Relaxed crystal structures

ZnNi4O5 (I4/m), relaxed in r2SCAN+U:
{"group": "I4/m", "cell": {"a": 6.644, "c": 4.195}, "sites": [["Zn", "2a", 0, 0, 0], ["Ni", "8h", 0.1995, 0.3993, 0], ["O", "2b", 0, 0, 0.5], ["O", "8h", 0.3028, 0.1018, 0]]}

Zn3Ni13O16 (Im-3m), relaxed in r2SCAN+U:
{"group": "Im-3m", "cell": {"a": 8.398}, "sites": [["Zn", "6b", 0, 0.5, 0.5], ["Ni", "2a", 0, 0, 0], ["Ni", "24h", 0, 0.2497, 0.2497], ["O", "8c", 0.25, 0.25, 0.25], ["O", "12d", 0.25, 0, 0.5], ["O", "12e", 0.2481, 0, 0]]}

Zn3Ni13O16 (P4/mmm), relaxed in r2SCAN+U:
{"group": "P4/mmm", "cell": {"a": 4.198, "c": 16.8}, "sites": [["Zn", "1a", 0, 0, 0], ["Zn", "2g", 0, 0, 0.2507], ["Ni", "1b", 0, 0, 0.5], ["Ni", "1c", 0.5, 0.5, 0], ["Ni", "2h", 0.5, 0.5, 0.2504], ["Ni", "1d", 0.5, 0.5, 0.5], ["Ni", "4i", 0, 0.5, 0.1252], ["Ni", "4i", 0, 0.5, 0.3756], ["O", "2f", 0, 0.5, 0], ["O", "4i", 0, 0.5, 0.2505], ["O", "2e", 0, 0.5, 0.5], ["O", "2g", 0, 0, 0.1253], ["O", "2g", 0, 0, 0.3768], ["O", "2h", 0.5, 0.5, 0.1252], ["O", "2h", 0.5, 0.5, 0.3752]]}

Zn3Ni13O16 (Pm-3n), relaxed in r2SCAN+U:
{"group": "Pm-3n", "cell": {"a": 8.398}, "sites": [["Zn", "6c", 0.25, 0, 0.5], ["Ni", "6d", 0.25, 0.5, 0], ["Ni", "8e", 0.25, 0.25, 0.25], ["Ni", "12f", 0.2493, 0, 0], ["O", "2a", 0, 0, 0], ["O", "6b", 0, 0.5, 0.5], ["O", "24k", 0, 0.2475, 0.2506]]}
